Relaxed surfaces of RbTeNbO6 (Imma)

Miller indices refer to the conventional cell with roughly a = 7.3 Å, b = 7.2 Å, c = 10.2 Å. A slab's termination, or an adsorbate's site, needn't be the most stable one. Unless it was free, the lattice is the bulk crystal's, which may come from another functional.

A (211) slab (8 Nb, 48 O, 8 Rb and 8 Te atoms), relaxed in r2SCAN+rVV10 with the first 28 atoms held:
72
Lattice="7.2628 0 0 -3.5496 11.989 0 0 0 28.2845" pbc="T T F"
O 2.289 6.314 12.211
O 5.081 6.308 12.164
O 0.143 7.842 12.154
Rb -3.49 11.973 12.37
O 3.689 4.115 12.586
Nb 3.689 2.142 12.767
Nb -1.717 8.137 12.767
Te 1.914 8.137 12.767
O 3.689 0.17 12.948
Rb 0.056 4.301 13.164
O 1.54 9.959 13.323
O 3.685 8.432 13.38
O -1.253 9.965 13.37
O 5.079 2.281 14.12
O 2.293 2.293 14.164
Te 0.131 10.849 14.321
O -1.267 7.428 14.521
O 1.519 7.416 14.477
O 0.127 1.277 15.261
O -1.277 11.739 15.318
O 1.516 11.732 15.271
Rb 3.756 5.408 15.477
O 0.123 9.539 15.693
Te 1.898 1.572 15.874
Nb 5.53 1.572 15.874
Nb 0.123 7.567 15.874
O 0.124 5.594 16.055
Rb 3.753 9.725 16.271
O 6.053 3.254 8.015
Rb -0.936 6.122 8.326
O -2.275 8.565 8.263
Te 3.596 11.743 8.363
O 1.193 1.423 8.616
O 2.58 10.037 8.646
O 3.673 2.353 9.228
O 5.848 0.7 9.419
Te 5.529 2.68 9.638
Nb 3.892 8.874 9.597
O 3.699 6.818 9.829
O -2.686 10.986 9.77
Nb 1.85 2.601 9.856
O 2.269 4.516 10.241
Rb 0.166 10.632 10.199
O 5.086 4.511 10.254
O -0.02 2.958 10.495
Te 3.675 5.467 11.14
O -2.111 8.882 11.089
O 2.34 8.903 11.12
O 5.005 2.02 11.428
O 2.211 1.806 11.504
O 3.71 1.843 16.53
O 1.589 3.377 16.494
O 6.159 3.189 16.884
O 1.705 7.728 17.123
O -1.227 7.818 17.399
Te 0.301 4.38 17.549
O 1.496 0.828 17.601
O 5.951 0.394 17.731
O 1.759 5.263 18.263
O -1.173 5.249 18.562
Rb 0.01 10.674 18.759
Nb 2.139 7.358 18.882
O 5.422 1.028 18.955
Nb 0.15 1.246 18.954
Rb 3.767 3.475 18.957
O 3.977 6.531 19.019
O 0.453 3.13 19.061
Te -1.443 7.123 19.114
O 2.453 9.009 19.347
O 0.386 7.09 19.709
O -1.797 8.558 20.128
O 0.816 0.442 20.314

A (110) slab (6 Nb, 36 O, 6 Rb and 6 Te atoms), relaxed in r2SCAN+rVV10 with the first 25 atoms held:
54
Lattice="7.2628 0 0 -0.0161 7.2628 0 0 0 31.3784" pbc="T T F"
O 5.456 7.247 12.523
Rb 1.839 0.063 13.125
O 6.862 2.298 13.125
O 4.055 5.098 13.125
O 6.848 5.084 13.079
O 4.076 2.306 13.17
O 1.91 3.693 13.726
Nb 0.05 3.689 14.407
Te 3.681 3.689 14.407
O 5.452 3.685 15.087
O 3.286 5.073 15.644
Rb 5.539 0.052 15.689
O 0.514 2.294 15.735
O 3.307 2.28 15.689
O 0.5 5.081 15.689
O 1.906 0.131 16.291
Te 1.898 1.902 16.972
Nb 1.89 5.534 16.972
O 1.89 3.673 17.652
O 3.282 1.51 18.208
O 0.49 1.525 18.254
Rb 5.52 3.752 18.254
O 0.494 5.995 18.299
O 3.28 5.987 18.254
O 5.607 0.12 18.856
O 3.668 6.392 7.652
O 1.16 1.29 8.205
Rb 4.94 3.814 8.358
O 5.956 7.224 8.419
O 2.453 1.568 8.777
Nb 3.659 7.211 9.187
Te 0.18 0.11 9.507
O 1.847 6.565 9.831
O 4.569 1.396 10.257
O 4.159 5.821 10.515
O 6.879 5.832 10.563
O 0.04 1.394 10.818
Rb 1.782 3.773 10.916
O 5.486 3.693 11.172
Nb 5.484 1.85 11.908
Te 5.469 5.466 11.86
Te 0.099 0.132 19.587
Nb 3.722 0.092 19.615
O 1.903 0.028 20.129
Rb 1.795 3.703 20.579
O 7.118 1.549 20.77
O 3.958 1.586 20.822
O 7.068 5.942 20.828
O 4.173 5.928 20.883
O 5.821 3.768 21.073
Nb 5.437 2.012 21.968
Te 5.63 5.52 22.06
O 5.637 0.17 22.558
O 5.041 2.807 23.457

A (010) slab (20 Nb, 120 O, 20 Rb and 20 Te atoms), relaxed in r2SCAN+rVV10 with the first 56 atoms held:
180
Lattice="10.2826 0 0 0 14.6245 0 0 0 33.892" pbc="T T F"
O 1.257 1.367 14.756
O 3.885 2.289 14.756
O 3.885 5.023 14.756
O 1.257 5.946 14.756
O 1.257 8.679 14.756
O 3.885 9.602 14.756
O 3.885 12.335 14.756
O 1.257 13.258 14.756
Te 0 0 15.147
Te 5.141 3.656 15.147
Te 0 7.312 15.147
Te 5.141 10.968 15.147
O 9.026 1.367 15.537
O 6.398 2.289 15.537
O 6.398 5.023 15.537
O 9.026 5.946 15.537
O 9.026 8.679 15.537
O 6.398 9.602 15.537
O 6.398 12.335 15.537
O 9.026 13.258 15.537
O 0.73 0 16.946
Rb 3.884 0 16.946
O 7.048 0 16.946
Nb 7.712 1.828 16.946
Rb 1.257 3.656 16.946
O 4.411 3.656 16.946
O 8.376 3.656 16.946
Nb 7.712 5.484 16.946
O 0.73 7.312 16.946
Rb 3.884 7.312 16.946
O 7.048 7.312 16.946
Nb 7.712 9.14 16.946
Rb 1.257 10.968 16.946
O 4.411 10.968 16.946
O 8.376 10.968 16.946
Nb 7.712 12.796 16.946
O 9.026 1.367 18.355
O 6.398 2.289 18.355
O 6.398 5.023 18.355
O 9.026 5.946 18.355
O 9.026 8.679 18.355
O 6.398 9.602 18.355
O 6.398 12.335 18.355
O 9.026 13.258 18.355
Te 0 0 18.745
Te 5.141 3.656 18.745
Te 0 7.312 18.745
Te 5.141 10.968 18.745
O 1.257 1.367 19.136
O 3.885 2.289 19.136
O 3.885 5.023 19.136
O 1.257 5.946 19.136
O 1.257 8.679 19.136
O 3.885 9.602 19.136
O 3.885 12.335 19.136
O 1.257 13.258 19.136
Te 10.251 0.03 7.992
Te 5.334 3.75 7.993
O 7.086 9.034 8.091
O 9.117 1.472 8.249
O 6.382 2.251 8.226
O 6.486 5.176 8.245
O 9.208 13.165 8.192
O 6.455 12.398 8.295
O 9.306 6.256 8.751
O 1.312 7.581 8.863
O 0.714 6.65 9.467
Nb 7.641 12.609 9.527
O 4.391 3.72 9.648
Rb 4.309 13.983 9.632
O 7.227 0.006 9.686
O 0.868 0.084 9.674
O 8.317 3.661 9.711
Nb 7.883 5.563 9.739
Nb 7.605 9.098 9.723
O 8.462 10.866 9.74
Nb 7.721 1.785 9.784
O 4.217 11.057 9.828
O 7.035 7.216 10.128
Rb 4.19 7.485 10.136
Rb 1.13 10.856 10.167
Rb 0.932 3.573 10.257
O 9.335 8.571 10.742
O 9.132 1.433 11.09
O 6.332 2.223 11.079
O 6.391 4.976 11.147
O 6.299 9.595 11.072
O 6.447 12.334 11.121
O 9.143 13.249 11.065
O 9.094 5.772 11.335
Te 5.07 11.025 11.435
Te 5.15 3.661 11.548
Te 0.022 14.588 11.541
Te 0.011 7.228 11.592
O 1.363 8.531 11.848
O 3.862 2.319 11.899
O 3.875 5.012 11.932
O 1.332 5.905 11.883
O 1.342 13.284 11.909
O 1.273 1.333 11.956
O 3.896 9.599 12.041
O 3.953 12.456 12.067
O 9.552 -0.001 13.337
Nb 2.62 1.722 13.348
O 5.871 3.621 13.348
Rb 6.392 7.284 13.336
O 9.533 7.397 13.332
O 1.875 10.934 13.289
O 5.835 10.969 13.315
Rb 8.818 11.137 13.284
Rb 6.3 14.418 13.309
O 3.255 0 13.419
O 1.876 3.643 13.354
Nb 2.552 5.382 13.367
O 3.275 7.269 13.378
Nb 2.644 9.039 13.355
Nb 2.539 12.688 13.358
Rb 8.915 3.556 13.501
Rb 8.915 3.756 20.391
O 3.275 0.044 20.514
Nb 2.552 1.93 20.525
O 1.876 3.669 20.538
O 5.871 3.691 20.544
Nb 2.62 5.59 20.544
O 3.255 7.313 20.473
Nb 2.539 9.249 20.534
Nb 2.644 12.898 20.537
Rb 6.392 0.029 20.556
O 9.552 7.313 20.555
Rb 6.3 7.519 20.583
Rb 8.818 10.799 20.608
O 1.875 11.002 20.603
O 5.835 10.968 20.577
O 9.533 14.54 20.56
O 3.953 9.481 21.825
O 1.273 5.98 21.936
O 3.896 12.337 21.851
O 1.332 1.407 22.009
O 3.875 2.3 21.96
O 3.862 4.993 21.993
O 1.342 8.653 21.983
O 1.363 13.406 22.044
Te 0.011 0.084 22.3
Te 5.15 3.651 22.344
Te 0.022 7.349 22.351
Te 5.07 10.912 22.457
O 9.094 1.541 22.557
O 6.391 2.336 22.744
O 6.332 5.089 22.813
O 9.132 5.879 22.802
O 9.143 8.688 22.827
O 6.447 9.603 22.771
O 6.299 12.341 22.82
O 9.335 13.366 23.15
Rb 0.932 3.739 23.635
Rb 1.13 11.081 23.725
O 7.035 0.096 23.764
Rb 4.19 14.452 23.756
Nb 7.721 5.528 24.108
O 4.217 10.88 24.064
Nb 7.883 1.75 24.153
O 4.391 3.593 24.244
O 8.317 3.652 24.181
O 0.868 7.229 24.218
O 7.227 7.306 24.206
O 8.462 11.071 24.152
Nb 7.605 12.839 24.169
Rb 4.309 7.954 24.26
O 0.714 0.663 24.425
Nb 7.641 9.328 24.365
O 1.312 14.356 25.029
O 9.306 1.056 25.141
O 6.486 2.136 25.647
O 9.117 5.84 25.643
O 6.455 9.538 25.597
O 6.382 5.062 25.666
O 9.208 8.772 25.7
O 7.086 12.903 25.801
Te 5.334 3.563 25.899
Te 10.251 7.283 25.9
